Relaxed surfaces of Na3BiSb2Se6 (P-1)

Miller indices refer to the conventional cell with roughly a = 7.2 Å, b = 7.2 Å, c = 7.5 Å, alpha = 80.7°, beta = 71.2°, gamma = 60.0°. A slab's termination, or an adsorbate's site, needn't be the most stable one. Unless it was free, the lattice is the bulk crystal's, which may come from another functional.

A (212) slab (4 Bi, 12 Na, 8 Sb and 24 Se atoms), relaxed in r2SCAN with the first 24 atoms held:
48
Lattice="8.5947 0 0 0.0084 12.614 0 0 0 24.095" pbc="T T F"
Sb 6.466 2.108 10.402
Se 0.299 4.317 10.404
Se 4.728 4.135 10.468
Na 2.461 10.474 10.49
Se 0.243 12.436 10.507
Se 4.601 0.198 10.596
Na 2.383 2.161 10.613
Na 2.422 6.317 10.552
Bi 6.719 6.317 10.552
Se 0.116 8.499 10.636
Se 4.545 8.318 10.699
Sb 6.973 10.527 10.702
Sb 4.411 8.418 13.393
Se 6.839 10.627 13.396
Na 0.359 0.014 13.543
Bi 4.656 0.014 13.543
Na 0.398 4.17 13.482
Se 6.775 6.133 13.499
Se 2.673 10.446 13.459
Se 6.648 2.196 13.627
Se 2.546 6.509 13.588
Na 0.329 8.471 13.605
Se 2.482 2.014 13.691
Sb 4.91 4.223 13.693
Na 4.594 4.182 7.573
Se 2.358 6.143 7.617
Se 6.854 10.409 7.641
Se 2.327 10.61 7.586
Se 2.234 2.166 7.709
Se 6.712 6.59 7.693
Na 4.416 8.489 7.651
Bi 0.377 12.563 7.738
Na 4.483 12.583 7.668
Se 6.587 1.972 7.78
Sb 0.601 4.269 7.766
Sb 0.016 8.471 7.805
Sb 2.18 2.062 16.329
Se 4.789 4.359 16.315
Sb 2.774 10.474 16.29
Se 0.547 4.165 16.386
Bi 2.412 6.382 16.357
Na 6.901 6.362 16.427
Na 6.968 10.456 16.444
Se 4.673 12.354 16.402
Se 0.423 0.188 16.478
Na 6.782 2.149 16.522
Se 0.463 8.335 16.509
Se 4.53 8.536 16.454

A (-111) slab (4 Bi, 12 Na, 8 Sb and 24 Se atoms), relaxed in r2SCAN with the first 24 atoms held:
48
Lattice="9.5678 0 0 -3.996 11.2852 0 0 0 24.1699" pbc="T T F"
Se 5.764 1.749 10.414
Sb 4.573 4.754 10.414
Se 2.1 3.734 10.472
Se -1.877 5.775 10.532
Na 2.823 10.253 10.522
Bi 2.937 0.903 10.583
Na -0.945 2.839 10.644
Na 0.939 6.546 10.583
Se 3.756 7.317 10.634
Se -0.221 9.358 10.694
Se 0.111 0.057 10.752
Sb -2.694 8.338 10.752
Sb 9.509 0.015 13.418
Se -2.864 8.295 13.418
Se 3.058 1.036 13.536
Na -1.809 5.514 13.526
Se 3.039 10.28 13.476
Na 5.875 1.807 13.587
Se -0.876 2.578 13.638
Bi 3.877 7.449 13.587
Na -0.005 9.385 13.648
Se 4.714 4.619 13.698
Sb 2.241 3.599 13.755
Se 1.05 6.603 13.756
Na 1.955 3.779 7.59
Se 0.767 6.559 7.608
Se 2.807 10.456 7.639
Se 2.861 0.699 7.74
Na 3.613 7.533 7.704
Se -2.74 8.469 7.659
Na -3.966 11.258 7.688
Sb 6.062 1.651 7.79
Se 8.493 2.799 7.759
Se 4.739 4.831 7.806
Bi -1.811 5.628 7.763
Sb -0.29 9.378 7.845
Sb 3.108 10.26 16.325
Bi -0.943 2.725 16.407
Se 2.076 3.522 16.364
Se -1.679 5.554 16.411
Sb 0.753 6.702 16.38
Se 3.953 7.654 16.43
Na 3.201 0.82 16.466
Na -2.783 8.38 16.482
Se 0.011 9.182 16.531
Se 5.559 11.169 16.511
Se 6.047 1.794 16.562
Na 4.859 4.574 16.58

A (12-1) slab (4 Bi, 12 Na, 8 Sb and 24 Se atoms), relaxed in r2SCAN with the first 24 atoms held:
48
Lattice="9.5575 0 0 3.9819 11.2902 0 0 0 24.1877" pbc="T T F"
Sb 6.802 10.315 10.416
Se 13.205 11.244 10.434
Se 3.507 1.635 10.496
Se 5.727 7.27 10.535
Na 6.418 0.893 10.583
Bi 10.305 2.697 10.591
Na 4.634 4.502 10.599
Na 12.296 8.343 10.591
Se 9.307 9.415 10.647
Se 7.545 3.76 10.686
Se 11.387 5.441 10.749
Sb 8.231 6.37 10.766
Sb 11.432 5.57 13.421
Se 8.277 6.498 13.439
Se 10.356 2.524 13.541
Se 12.118 8.179 13.502
Na 7.368 3.597 13.597
Na 5.472 7.437 13.589
Bi 9.359 9.242 13.597
Na 13.245 11.046 13.605
Se 4.379 4.669 13.652
Se 6.599 10.304 13.692
Se 6.459 0.695 13.754
Sb 3.303 1.624 13.772
Se 6.634 0.792 7.647
Na 3.623 1.768 7.606
Se 10.181 2.895 7.74
Se 4.69 4.66 7.654
Na 11.398 5.582 7.71
Se 8.376 6.312 7.683
Se 12.407 8.458 7.733
Na 9.525 9.308 7.708
Sb 7.603 3.758 7.849
Bi 5.574 7.267 7.767
Se 6.75 10.18 7.81
Sb 13.003 11.095 7.802
Sb 12.06 8.181 16.339
Sb 6.66 0.844 16.386
Se 3.356 1.759 16.378
Bi 4.532 4.672 16.421
Se 9.482 9.044 16.448
Na 10.138 2.631 16.48
Se 7.257 3.481 16.455
Se 11.288 5.627 16.505
Na 8.265 6.357 16.478
Se 5.416 7.279 16.534
Se 13.029 11.147 16.541
Na 6.483 10.171 16.582

A (10-1) slab (3 Bi, 9 Na, 6 Sb and 18 Se atoms), relaxed in r2SCAN:
36
Lattice="7.2761 0 0 -2.4697 10.9646 0 0 0 25.6669" pbc="T T F"
Se 1.33 5.943 7.506
Se 6.134 0.704 7.592
Na 0.203 3.296 7.672
Sb 2.284 8.273 7.732
Se 4.631 7.723 8.738
Se 2.587 1.989 8.805
Na 3.558 4.88 8.899
Bi -1.428 10.384 8.851
Sb 4.864 1.14 9.848
Na -0.019 6.383 10.034
Se 1.186 9.105 9.971
Se 5.897 3.634 10.128
Se -2.257 10.826 11.404
Na 3.594 8.058 11.462
Sb 1.344 2.486 11.605
Se 2.381 5.299 11.696
Bi 4.84 4.133 12.833
Se -1.084 6.742 12.809
Na -0.033 9.615 12.833
Se 3.489 1.524 12.858
Se 0.023 2.966 13.971
Sb 1.061 5.779 14.062
Na 6.086 0.207 14.205
Se 2.192 8.403 14.263
Se 3.783 4.631 15.539
Na 2.424 1.882 15.633
Se -1.251 10.125 15.696
Sb 4.817 7.125 15.819
Na 6.123 3.385 16.768
Bi 1.362 8.846 16.815
Se 5.05 0.543 16.929
Se -0.183 6.276 16.862
Sb -2.349 10.957 17.935
Na 2.202 4.97 17.995
Se 3.546 7.561 18.075
Se 1.074 2.323 18.16
